Relaxed structures from a DFT study of one Ta atom on free-standing monolayer GaSe with one Se vacancy in the upper face

They can include metastable forms and reference structures, such as a clean host or a free molecule. Learned potentials proposed many of the starting structures, and made any amorphous part.

A slab (Ga32Se31Ta, net moment 3 μB), relaxed in r2SCAN+rVV10:
64
Lattice="15.0029 0 0 -7.5014 12.9929 0 0 0 19" pbc="T T F"
Se -7.333 12.896 6.692
Se -1.81 3.317 7.258
Se 3.724 12.899 7.256
Se -0.017 6.573 7.408
Se 1.798 9.719 7.407
Se 1.901 3.22 7.46
Se 5.659 3.221 7.492
Se 9.387 3.242 7.457
Se 3.769 6.484 7.48
Se 7.541 6.48 7.492
Se -3.776 6.554 7.527
Se 5.662 9.735 7.459
Se -1.967 9.797 7.502
Se -0.061 12.986 7.53
Se 3.576 0.079 7.777
Se 9.218 9.857 7.779
Ga 13.437 0.903 8.044
Ga 9.448 1.039 8.535
Ga 11.324 4.295 8.534
Ga 0.04 4.388 8.496
Ga 3.72 10.762 8.494
Ga 1.352 1.056 8.612
Ga 3.774 4.301 8.627
Ga 7.524 4.317 8.648
Ga -1.874 7.627 8.639
Ga 1.871 7.58 8.6
Ga 5.663 7.572 8.626
Ga -0.041 10.801 8.64
Ga 7.257 11.296 8.612
Ga 5.581 1.098 8.722
Ga 9.34 7.611 8.722
Ga -3.803 10.856 8.767
Ga 11.875 1.81 9.868
Ta 14.177 0.475 10.607
Ga 0.157 4.349 10.923
Ga 3.812 10.681 10.922
Ga 9.495 0.97 11.027
Ga 11.405 4.285 11.026
Ga 1.903 7.563 11.039
Ga 5.661 1.095 11.14
Ga 3.863 4.307 11.053
Ga 7.594 4.276 11.084
Ga 5.702 7.493 11.052
Ga 9.383 7.541 11.14
Ga -1.828 7.595 11.075
Ga 0.01 10.777 11.076
Ga -3.739 10.821 11.172
Ga 1.584 0.999 11.413
Ga 7.432 11.12 11.413
Se -1.567 2.89 11.856
Se 4.217 12.902 11.855
Se 9.533 3.157 12.173
Se 1.969 3.306 12.204
Se -3.671 6.443 12.234
Se 0.034 6.46 12.196
Se 3.789 6.474 12.19
Se 5.624 9.634 12.202
Se 1.924 9.732 12.197
Se 0.086 12.95 12.234
Se 3.701 0.035 12.253
Se 5.719 3.249 12.287
Se 7.546 6.414 12.286
Se -1.846 9.728 12.308
Se 9.323 9.768 12.253

A slab (Ga32Se31Ta, net moment 3 μB), relaxed in r2SCAN+rVV10:
64
Lattice="15.0029 0 0 -7.5014 12.9929 0 0 0 19" pbc="T T F"
Se 13 3.462 6.876
Se 7.572 0.006 7.155
Se 11.294 0.044 7.184
Se 5.577 3.229 7.164
Se 9.326 3.282 7.204
Se 3.759 6.522 7.151
Se 7.48 6.523 7.22
Se -3.788 6.601 7.206
Se -0.002 6.603 7.196
Se -5.64 9.815 7.231
Se -1.823 9.772 7.162
Se 1.935 9.8 7.238
Se 5.687 9.773 7.223
Se 1.75 3.202 7.469
Se 0.1 0.141 7.64
Se -3.718 12.964 7.579
Ga 13.024 1.383 8.215
Ga -0.168 4.423 8.214
Ga 9.409 1.107 8.342
Ga 7.424 4.343 8.347
Ga 3.711 4.358 8.326
Ga 11.227 4.402 8.284
Ga 1.929 7.61 8.344
Ga 5.783 1.108 8.39
Ga -1.883 7.647 8.351
Ga 5.604 7.605 8.37
Ga 9.333 7.654 8.373
Ga -3.692 10.683 8.427
Ga 0.028 10.862 8.364
Ga 3.845 10.864 8.37
Ga 7.508 10.809 8.569
Ta 0.499 1.914 9.575
Ga 2.646 0.639 9.654
Ga 3.747 4.349 10.736
Ga 11.209 4.383 10.736
Ga 5.828 1.102 10.818
Ga 9.463 1.097 10.775
Ga 13.166 1.415 10.77
Ga 7.427 4.324 10.78
Ga -0.216 4.415 10.784
Ga -1.868 7.624 10.78
Ga 1.946 7.598 10.769
Ga 5.601 7.557 10.815
Ga 9.36 7.59 10.802
Ga 0.05 10.85 10.806
Ga 3.875 10.854 10.796
Ga -3.672 10.655 10.859
Ga 7.565 10.672 11.059
Ga 0.309 0.017 11.188
Se 1.759 3.113 11.544
Se -3.67 12.958 11.705
Se 11.438 0.082 11.871
Se 9.349 3.274 11.892
Se -3.749 6.525 11.906
Se 0.03 6.529 11.894
Se 7.489 6.478 11.948
Se 1.955 9.778 11.916
Se 5.577 3.242 11.989
Se 3.731 6.457 11.986
Se -1.761 9.719 12.038
Se 0.145 12.989 12.017
Se 12.972 3.441 12.119
Se -5.523 9.628 12.124
Se 5.599 9.663 12.074

A slab (Ga32Se31Ta, net moment 3 μB), relaxed in r2SCAN+rVV10:
64
Lattice="15.0029 0 0 -7.5014 12.9929 0 0 0 19" pbc="T T F"
Se -1.861 3.325 7.028
Se 5.525 9.64 6.955
Se -5.553 9.721 7.028
Se 3.608 12.96 6.956
Se 7.462 0.02 7.15
Se 1.861 3.333 7.104
Se -3.724 6.513 7.123
Se 3.747 6.454 7.15
Se 1.859 9.736 7.15
Se -3.686 12.939 7.104
Se 5.611 3.241 7.23
Se 9.386 3.257 7.152
Se 0.011 6.489 7.191
Se 7.512 6.503 7.152
Se -1.877 9.76 7.191
Se 7.266 12.858 7.594
Ta 1.879 1.086 8.164
Ga 3.774 10.842 8.217
Ga 9.357 1.065 8.278
Ga 12.709 1.25 8.291
Ga 7.522 4.344 8.316
Ga 11.284 4.357 8.275
Ga -1.866 7.586 8.322
Ga 1.899 7.578 8.318
Ga 5.6 7.573 8.278
Ga 9.414 7.596 8.275
Ga 7.436 10.384 8.291
Ga 0.01 10.85 8.318
Ga 5.63 1.081 8.398
Ga -0.058 4.322 8.36
Ga 3.75 4.337 8.398
Ga -3.789 10.784 8.36
Ga 0.267 0.156 10.225
Ga 2.521 1.457 10.551
Ga 9.463 1.081 10.719
Ga 13.127 1.229 10.682
Ga 7.542 4.356 10.737
Ga 11.31 4.357 10.717
Ga -1.845 7.598 10.748
Ga 1.93 7.61 10.744
Ga 9.427 7.618 10.717
Ga 5.667 7.657 10.719
Ga 7.627 10.756 10.682
Ga 0.053 10.862 10.745
Ga 3.851 10.887 10.669
Ga 5.704 1.062 10.834
Ga 0.047 4.319 10.806
Ga 3.771 4.411 10.834
Ga -3.739 10.876 10.806
Se 1.963 9.797 11.844
Se 7.608 0.011 11.941
Se 11.345 0.026 11.88
Se 5.675 3.278 11.915
Se 9.43 3.262 11.857
Se -3.723 6.514 11.885
Se 0.046 6.529 11.892
Se 7.539 6.538 11.857
Se 3.812 6.585 11.941
Se -1.826 9.77 11.892
Se 5.694 9.814 11.88
Se 3.833 0.01 12.045
Se -1.86 3.311 11.962
Se 1.923 3.317 12.044
Se -5.566 9.728 11.961

A slab (Ga32Se31Ta, net moment 3 μB), relaxed in r2SCAN+rVV10:
64
Lattice="15.0029 0 0 -7.5014 12.9929 0 0 0 19" pbc="T T F"
Se -5.607 9.719 6.945
Se -3.719 12.988 6.945
Se 1.855 3.301 6.99
Se 5.618 3.26 7.048
Se 3.732 6.507 7.026
Se 7.487 6.497 7.049
Se -1.886 9.75 7.048
Se 5.57 9.735 6.99
Se 7.52 0.014 7.078
Se 11.29 0.011 7.126
Se 9.388 3.241 7.116
Se 13.136 3.209 7.128
Se -0.022 6.499 7.067
Se 11.249 6.473 7.077
Se 1.862 9.761 7.066
Se -7.48 12.98 7.116
Ga 1.962 1.128 8.16
Ga 5.598 1.079 8.181
Ga 9.403 1.07 8.247
Ga -0.007 4.326 8.214
Ga 3.721 4.344 8.181
Ga 7.484 4.34 8.217
Ga 11.276 4.315 8.247
Ga -1.892 7.592 8.211
Ga 1.865 7.585 8.197
Ga 5.6 7.597 8.181
Ga 9.366 7.604 8.181
Ga 7.505 10.728 8.16
Ga -3.789 10.849 8.153
Ga -0.019 10.834 8.211
Ga 3.75 10.835 8.213
Ga 13.207 1.036 8.412
Ga 5.534 1.089 10.614
Ga 1.834 1.179 10.585
Ga 3.722 4.358 10.615
Ga 7.452 4.359 10.644
Ga -1.909 7.616 10.638
Ga 1.857 7.589 10.624
Ga 5.588 7.589 10.616
Ga 9.324 7.655 10.614
Ga -0.049 10.837 10.638
Ga 7.397 10.815 10.585
Ga -3.836 10.876 10.595
Ga 9.289 1.119 10.681
Ga 0.059 4.381 10.658
Ga 11.175 4.39 10.682
Ga 3.737 10.751 10.658
Ga 14.631 0.215 10.931
Ta 12.498 1.445 10.929
Se 3.665 0.03 11.78
Se 7.413 0.017 11.795
Se 1.889 3.295 11.836
Se 5.583 3.258 11.778
Se 3.724 6.511 11.787
Se 7.471 6.528 11.779
Se -0.017 6.552 11.805
Se 11.192 6.565 11.796
Se 1.819 9.731 11.805
Se 5.592 9.709 11.835
Se -1.951 9.788 11.773
Se 9.307 9.803 11.78
Se 9.319 3.281 11.854
Se -1.866 3.524 12.054
Se 3.517 12.846 12.055

A slab (Ga32Se31Ta, net moment 3 μB), relaxed in r2SCAN+rVV10:
64
Lattice="15.0029 0 0 -7.5014 12.9929 0 0 0 19" pbc="T T F"
Se 7.11 12.768 6.77
Se 5.501 9.608 6.927
Se 3.569 12.955 6.927
Se -1.832 3.361 7.064
Se -5.508 9.727 7.064
Se 7.407 0.023 7.225
Se 9.396 3.27 7.168
Se 3.722 6.405 7.225
Se -3.71 6.521 7.15
Se 0.019 6.48 7.23
Se 7.529 6.504 7.168
Se 1.829 9.719 7.173
Se -1.881 9.771 7.23
Se 5.63 3.252 7.264
Se 3.656 0.061 7.497
Se 1.879 3.137 7.499
Ta 1.329 0.768 8.121
Ga 12.807 1.193 8.148
Ga 7.436 10.497 8.147
Ga 3.757 10.832 8.193
Ga 9.359 1.075 8.284
Ga 11.297 4.364 8.298
Ga 5.609 7.569 8.284
Ga 9.427 7.604 8.297
Ga -0.027 4.337 8.444
Ga 7.547 4.359 8.35
Ga -1.854 7.593 8.356
Ga 1.884 7.572 8.371
Ga -3.76 10.803 8.443
Ga -0.003 10.84 8.371
Ga 5.643 1.142 8.494
Ga 3.81 4.318 8.494
Ga 0.351 0.204 10.423
Ga 13.146 1.184 10.536
Ga 7.598 10.795 10.535
Ga 3.844 10.883 10.643
Ga 9.502 1.095 10.717
Ga 11.333 4.371 10.734
Ga 9.451 7.632 10.734
Ga 5.698 7.684 10.717
Ga 7.585 4.38 10.778
Ga -1.821 7.612 10.788
Ga 1.933 7.615 10.796
Ga 0.059 10.861 10.796
Ga 5.761 1.138 10.926
Ga 0.056 4.355 10.882
Ga 3.866 4.422 10.926
Ga -3.703 10.866 10.881
Ga 2.04 1.18 11.646
Se 11.396 0.026 11.83
Se 5.72 9.858 11.83
Se -1.846 3.229 11.909
Se 9.469 3.267 11.88
Se -3.703 6.525 11.918
Se 7.563 6.568 11.88
Se -5.629 9.782 11.909
Se 1.986 9.81 11.875
Se 7.675 0.029 11.962
Se 5.754 3.323 12.037
Se 0.049 6.559 11.975
Se 3.862 6.634 11.962
Se -1.798 9.758 11.975
Se 1.993 3.522 12.23
Se -3.456 12.96 12.23

A slab (Ga32Se31Ta, net moment 3 μB), relaxed in r2SCAN+rVV10:
64
Lattice="15.0029 0 0 -7.5014 12.9929 0 0 0 19" pbc="T T F"
Se -7.367 12.919 6.891
Se 1.917 3.429 7.04
Se 5.49 9.617 7.038
Se 3.824 0.042 7.169
Se 7.485 0.005 7.224
Se 9.411 3.229 7.238
Se 11.24 6.51 7.225
Se -0.039 6.585 7.204
Se 1.776 9.732 7.202
Se 9.373 9.662 7.173
Se 5.654 3.251 7.269
Se 3.733 6.506 7.288
Se 7.514 6.469 7.268
Se -1.96 9.792 7.322
Se -1.839 3.231 7.619
Se 3.784 12.967 7.613
Ga 1.918 1.268 8.111
Ga 7.358 10.703 8.11
Ga 5.633 1.078 8.42
Ga 9.29 1.09 8.449
Ga 3.76 4.326 8.392
Ga 7.543 4.306 8.42
Ga 0.141 4.485 8.386
Ga -1.926 7.602 8.421
Ga 1.83 7.605 8.402
Ga 5.635 7.573 8.391
Ga 9.383 7.575 8.421
Ga 3.685 10.626 8.382
Ga -3.885 10.905 8.414
Ga -0.046 10.859 8.42
Ga 11.201 4.406 8.451
Ta -7.358 12.912 9.44
Ga -1.065 2.156 9.681
Ga 5.104 12.833 9.675
Ga 3.755 4.3 10.83
Ga 1.836 7.601 10.839
Ga 5.656 7.59 10.829
Ga 5.592 1.08 10.861
Ga 9.275 1.095 10.862
Ga 7.539 4.309 10.855
Ga 11.19 4.415 10.864
Ga 0.155 4.479 10.873
Ga -1.922 7.603 10.854
Ga 9.362 7.61 10.862
Ga 3.7 10.62 10.87
Ga -3.889 10.908 10.859
Ga -0.044 10.857 10.852
Ga 1.683 1.073 11.08
Ga 7.416 11.002 11.081
Se -1.833 3.246 11.713
Se 3.776 12.958 11.709
Se 3.745 6.5 11.929
Se -1.955 9.791 11.947
Se 5.64 3.257 11.994
Se 7.501 6.48 11.995
Se 3.734 0.046 12.068
Se 9.394 3.238 12.069
Se 1.913 3.313 12.109
Se -3.774 6.543 12.061
Se -0.021 6.577 12.053
Se 1.795 9.724 12.051
Se 5.589 9.681 12.105
Se 9.329 9.737 12.069
Se -0.051 12.991 12.059

A slab (Ga32Se31Ta, net moment 3 μB), relaxed in r2SCAN+rVV10:
64
Lattice="15.0029 0 0 -7.5014 12.9929 0 0 0 19" pbc="T T F"
Se 1.91 3.239 6.515
Se -0.008 6.673 6.582
Se 3.786 0.007 6.708
Se 3.727 6.506 6.717
Se 5.574 9.7 6.701
Se 9.399 9.681 6.685
Se 7.573 0.047 6.845
Se -1.8 3.234 6.845
Se 5.665 3.235 6.776
Se 7.516 6.457 6.767
Se -1.886 9.805 6.775
Se 1.902 9.856 6.767
Se 7.484 12.935 6.817
Se 9.469 3.232 6.947
Se 11.27 6.425 6.887
Se 11.443 0.093 7.113
Ga 0.139 4.478 7.627
Ga 1.889 1.108 7.792
Ga 3.707 4.305 7.787
Ga 1.865 7.658 7.847
Ga 5.629 1.07 7.943
Ga -1.868 7.634 7.9
Ga 5.621 7.556 7.885
Ga 9.366 7.571 7.942
Ga 7.494 10.687 7.877
Ga -3.809 10.844 7.888
Ga 7.522 4.321 7.973
Ga 3.806 10.806 8.018
Ga 0.004 10.863 7.957
Ga 9.434 1.07 8.106
Ga 11.38 4.279 8.103
Ga 13.365 1.16 8.311
Ga 0.15 4.797 10.036
Ga 1.605 1.187 10.233
Ga 3.638 4.327 10.22
Ga 5.588 7.486 10.317
Ga -1.945 7.681 10.332
Ga 1.851 7.678 10.292
Ga 7.309 10.665 10.312
Ga -3.911 10.883 10.32
Ga 5.522 1.078 10.379
Ga 7.467 4.286 10.394
Ga 9.319 7.582 10.374
Ga 3.748 10.791 10.443
Ga -0.055 10.875 10.389
Ga 9.469 1.028 10.522
Ga 11.364 4.237 10.582
Ta -0.882 2.522 10.719
Ga 6.705 12.978 10.722
Se 3.473 0.08 11.444
Se 3.658 6.442 11.425
Se 1.633 3.348 11.474
Se 5.48 3.262 11.481
Se -3.763 6.531 11.514
Se 7.461 6.453 11.526
Se -0.034 6.646 11.492
Se -2 9.839 11.49
Se 1.815 9.768 11.547
Se 9.261 9.772 11.511
Se 3.96 12.928 11.53
Se 7.429 0.021 11.579
Se 9.334 3.236 11.599
Se 5.545 9.549 11.572
Se 12.752 3.249 12.485

A slab (Ga32Se31Ta, net moment 3 μB), relaxed in r2SCAN+rVV10:
64
Lattice="15.0029 0 0 -7.5014 12.9929 0 0 0 19" pbc="T T F"
Se 2.032 3.403 6.876
Se -3.676 12.978 7.005
Se 5.574 9.794 7.141
Se 9.33 9.755 7.124
Se 9.432 3.198 7.221
Se 5.684 3.269 7.204
Se 11.244 6.443 7.204
Se -0.001 6.54 7.188
Se 7.509 6.511 7.209
Se 3.774 6.581 7.188
Se -1.924 9.735 7.221
Se 1.815 9.747 7.174
Se -0.039 12.971 7.151
Se -1.768 3.184 7.341
Se 3.752 12.959 7.693
Se 0.01 0.181 8.027
Ga 2.174 1.324 8.218
Ga 0.205 4.368 8.198
Ga 5.596 1.065 8.302
Ga 3.78 4.388 8.28
Ga 1.869 7.614 8.348
Ga 9.391 7.599 8.344
Ga 5.643 7.65 8.347
Ga -3.831 10.878 8.285
Ga 9.21 1.07 8.434
Ga 7.567 4.336 8.355
Ga 11.303 4.278 8.398
Ga -1.919 7.563 8.354
Ga 3.68 10.662 8.448
Ga -0.043 10.832 8.361
Ga 7.463 10.576 8.505
Ta -0.932 2.264 9.649
Ga 12.141 0.722 9.863
Ga 1.79 1.557 10.608
Ga 14.656 0.043 10.735
Ga 5.438 1.072 10.741
Ga 3.774 4.407 10.731
Ga -3.917 10.901 10.721
Ga 7.541 4.327 10.783
Ga 11.276 4.258 10.826
Ga -1.964 7.589 10.774
Ga 1.842 7.615 10.78
Ga 5.628 7.632 10.788
Ga 9.376 7.572 10.79
Ga -0.096 10.837 10.801
Ga 9.082 1.073 10.863
Ga 0.166 4.439 10.865
Ga 3.635 10.642 10.882
Ga 7.409 10.66 10.923
Se 3.444 0.101 11.824
Se 3.518 12.901 11.838
Se -1.749 3.22 11.914
Se 5.617 3.257 11.864
Se 3.746 6.55 11.904
Se 7.488 6.496 11.928
Se -0.047 6.568 11.933
Se -2.024 9.785 11.876
Se 9.371 3.226 12.012
Se 11.236 6.447 11.967
Se 1.719 9.701 12.036
Se 9.363 9.707 12.003
Se -0.262 12.968 12.018
Se 2.011 3.464 12.121
Se 5.533 9.678 12.124

A slab (Ga32Se31Ta, net moment 3 μB), relaxed in r2SCAN+rVV10:
64
Lattice="15.0029 0 0 -7.5014 12.9929 0 0 0 19" pbc="T T F"
Se 7.509 12.89 6.716
Se 1.917 3.229 6.874
Se 13.086 3.226 6.867
Se 9.406 9.677 6.949
Se -3.601 12.881 6.939
Se 3.604 12.879 6.929
Se 7.504 6.458 6.994
Se 0.002 6.556 7.038
Se -1.853 9.7 6.972
Se 1.86 9.697 6.973
Se 5.606 9.681 6.954
Se 0.002 12.972 7.014
Se 5.602 3.241 7.096
Se 9.405 3.242 7.098
Se 3.757 6.42 7.085
Se 11.253 6.42 7.086
Ga 2.027 0.902 7.9
Ga 12.977 0.894 7.897
Ga -0.003 4.465 8.086
Ga -3.737 10.72 8.149
Ga 3.741 10.723 8.147
Ga 7.509 10.809 8.079
Ga 5.672 1.069 8.212
Ga 9.337 1.068 8.21
Ga 7.503 4.332 8.21
Ga 5.649 7.549 8.173
Ga 9.359 7.549 8.173
Ga -1.925 7.592 8.21
Ga 1.929 7.589 8.21
Ga 0.003 10.79 8.17
Ga 3.673 4.253 8.275
Ga 11.338 4.251 8.273
Ta -0.004 2.062 8.807
Ga 5.597 1.077 10.636
Ga 9.411 1.077 10.635
Ga 7.503 4.343 10.632
Ga -1.872 7.559 10.626
Ga 1.879 7.558 10.626
Ga 5.662 7.606 10.602
Ga 9.346 7.606 10.6
Ga -3.781 10.814 10.576
Ga 0.005 10.808 10.608
Ga 3.79 10.819 10.574
Ga 7.513 11.08 10.553
Ga 1.629 1.368 10.71
Ga 13.368 1.381 10.713
Ga 3.663 4.277 10.753
Ga 11.351 4.28 10.751
Ga 0.002 3.862 10.869
Se 3.583 0.037 11.618
Se 11.423 0.039 11.625
Se 0.004 6.352 11.609
Se 5.685 9.802 11.702
Se 9.331 9.796 11.709
Se 5.642 3.235 11.783
Se 9.37 3.237 11.778
Se 3.78 6.523 11.762
Se 7.504 6.506 11.791
Se 11.229 6.523 11.76
Se -1.884 9.752 11.758
Se 1.895 9.752 11.756
Se 0.003 12.973 11.767
Se 2.007 3.297 12.277
Se 13.003 3.305 12.284
